Relaxed point defects in Ca2Pd9As3 (C2/c)

Each is one defect in a periodic cell, named by the atoms that it adds and removes. Nearby atoms may have rearranged, and its site needn't be the most stable one. Unless it was free, the lattice is the bulk crystal's, which may come from another functional.

One interstitial O atom (As18Ca12OPd54), relaxed in r2SCAN with the lattice free:
85
Lattice="-4.4244 -0.0032 9.0285 6.7584 11.5374 -0.0029 -18.2427 -23.0342 -18.0823" pbc="T T T"
Pd -14.014 -13.967 -15.796
Pd -12.553 -12.025 -14.34
Pd -17.077 -19.826 -14.043
Pd -14.858 -16.076 -13.876
As -19.24 -21.208 -13.558
Pd -12.553 -14.681 -13.338
Pd -10.308 -10.875 -13.037
Pd -8.019 -7.157 -12.882
Ca -12.469 -12.257 -11.419
Pd -6.61 -5.227 -11.374
Pd -16.235 -16.809 -11.295
Pd -14.802 -14.337 -11.308
Ca -10.339 -8.382 -11.239
Pd -19.252 -18.511 -9.755
Pd -14.772 -10.936 -9.836
Pd -7.978 -7.153 -9.771
Pd -5.747 -3.199 -9.617
Pd -17.061 -14.686 -9.358
As -12.457 -9.717 -9.295
Pd -10.227 -10.833 -9.222
As -17.103 -17.389 -9.065
As -14.727 -13.308 -9.061
As -5.825 -5.743 -9.069
As -3.585 -1.964 -9.073
Pd -14.788 -16.068 -8.754
Pd -12.542 -12.179 -8.543
Pd -10.218 -8.196 -8.3
O -13.259 -9.109 -7.733
Pd -15.557 -13.977 -6.85
Ca -14.63 -10.726 -6.892
Ca -19.404 -18.639 -6.824
Pd -17.009 -16.433 -6.803
Pd -8.76 -10.148 -6.809
Ca -7.882 -7.008 -6.801
Pd -3.424 -1.089 -6.789
Ca -5.824 -3.122 -6.732
Pd -11.588 -10.241 -6.576
Pd -10.176 -8.21 -5.271
Pd -7.92 -4.487 -5.144
Pd -12.457 -12.311 -4.737
As -14.742 -13.427 -4.555
As -10.18 -5.84 -4.554
As -5.766 -5.692 -4.576
As -3.361 -1.996 -4.503
As -1.192 1.933 -4.528
As -12.543 -9.547 -4.443
Pd -3.409 0.677 -4.202
Pd -8.036 -6.961 -3.868
Pd -5.676 -3.374 -3.746
Ca -10.139 -8.389 -2.322
Ca -8.075 -4.42 -2.253
Pd -4.206 -1.432 -2.277
Pd 1.042 4.993 -2.272
Ca 3.461 7.018 -2.306
Pd -12.431 -10.552 -2.223
Pd -7.115 -1.412 -2.248
Ca -1.211 -0.674 -2.234
Pd -0.407 2.468 -2.248
Pd -5.638 -3.333 -0.76
Pd -3.328 0.655 -0.613
Pd -8.074 -6.841 -0.449
As -12.349 -9.53 0.005
As -3.35 -1.929 0.008
As -1.191 1.819 0.019
As 1.177 5.877 0.029
Pd 0.9 3.316 0.111
Pd -5.597 -0.729 0.272
Pd -10.184 -8.358 0.579
Pd 3.347 6.995 0.596
Pd -7.879 -4.3 0.743
Pd -1.082 -0.554 0.695
Pd -9.334 -6.24 2.216
Ca -5.497 -3.177 2.218
Pd 0.273 5.258 2.222
Ca -3.445 0.668 2.272
Pd -1.177 2.827 2.289
Pd -7.873 -4.336 3.746
Pd -5.544 -0.671 3.933
Pd -3.43 3.206 4.211
As 1.156 5.761 4.489
As 3.382 9.702 4.514
Pd -1.115 4.591 4.779
Pd 1.135 8.339 5.106
Pd -3.315 0.561 5.195
Pd -1.961 2.524 6.687
